Relaxed structures from a DFT study of NH2 adsorbed on bare amorphous InGaZnO4

They can include metastable forms and reference structures, such as a clean host or a free molecule. Learned potentials proposed many of the starting structures, and made any amorphous part.

A slab (Ga12H8In12NO51Zn12, net moment 1 μB), relaxed in r2SCAN+rVV10 with the first 49 atoms held:
96
Lattice="10.829 0 0 0.3179 10.7511 0 0 0 28" pbc="T T F"
H 6.159 1.301 5.038
H 9.985 6.903 5
O 6.706 1.677 5.732
H 1.831 8.44 5.737
O 10.09 6.826 5.95
H 6.772 5.285 6.134
O 8.868 9.608 6.05
O 2.513 8.651 6.381
H 3.297 10.146 6.561
Zn 3.717 7.121 6.902
Zn 6.086 3.032 7.03
O 6.423 4.947 6.963
O 2.601 5.678 7.016
In 7.698 0.346 7.124
Zn 0.766 6.134 7.088
Ga 9.493 8.29 7.071
O 3.888 10.652 7.162
O 5.386 7.717 7.442
O 4.489 2.702 8.114
O 0.259 7.92 8.051
O 1.716 3.176 8.243
Zn 1.709 9.127 8.236
Ga 4.83 9.322 8.173
O 7.258 2.042 8.269
In 2.622 1.39 8.402
H 9.552 5.044 8.396
O 10.501 5.272 8.447
O 8.415 7.617 8.45
O 6.345 10.305 8.376
In 3.377 4.463 8.578
In 6.727 6.307 8.645
O 9.246 10.389 8.787
O 0.994 0.127 8.881
O 3.435 8.629 9.243
In 5.629 1.426 9.6
O 8.09 4.944 9.619
O 4.987 5.459 9.582
Ga 10.218 0.599 9.681
O 9.913 2.411 9.734
Zn 8.079 2.971 9.749
In 10.23 7.105 9.838
In 7.68 9.351 9.783
In 0.573 3.853 9.89
O 3.678 0.929 10.12
O 2.184 5.177 10.183
Zn 4.381 7.154 10.381
O 6.287 7.765 10.385
O 6.467 2.804 10.964
Zn 2.419 8.977 10.968
O 6.571 0.074 10.996
O 0.616 8.407 10.997
O 10.436 5.522 11.19
O 8.844 8.278 11.162
Zn 5.701 4.564 11.304
O 1.503 2.463 11.415
Ga 8.695 5.012 11.421
O 9.982 0.281 11.534
Ga 2.926 1.268 11.794
O 3.222 7.318 11.917
Ga 7.115 7.54 12.14
Ga 10.201 9.233 12.074
In 2.365 5.401 12.222
O 7.158 5.679 12.166
O 9.016 3.42 12.293
O 2.862 10.262 12.297
In 10.648 2.045 12.62
O 4.25 4.558 12.611
In 6.409 1.191 12.661
O 4.353 1.664 12.904
O 5.75 8.357 13.19
Zn 3.878 8.515 13.336
O 8.312 7.938 13.56
O 1.221 4.755 13.825
O 6.532 2.911 13.929
Ga 4.687 3.275 13.855
O 10.697 9.603 13.86
O 1.358 1.527 14.019
Ga 8.274 3.403 14.026
Zn 1.847 10.434 13.989
O 7.437 10.637 14.201
Zn 8.973 0.089 14.385
O 9.362 1.932 14.36
Ga 6.808 8.93 14.625
O 2.525 8.78 14.704
O 8.846 4.991 14.786
Zn 0.831 8.07 14.831
Ga 8.559 6.869 15.043
In 1.925 3.119 15.223
Ga 10.72 5.083 15.152
O 3.891 3.217 15.445
O 10.422 6.891 15.457
N 5.138 9.719 15.628
H 4.88 10.708 15.606
O 7.343 7.813 15.986
O 0.468 3.902 16.351
H 4.605 9.238 16.352
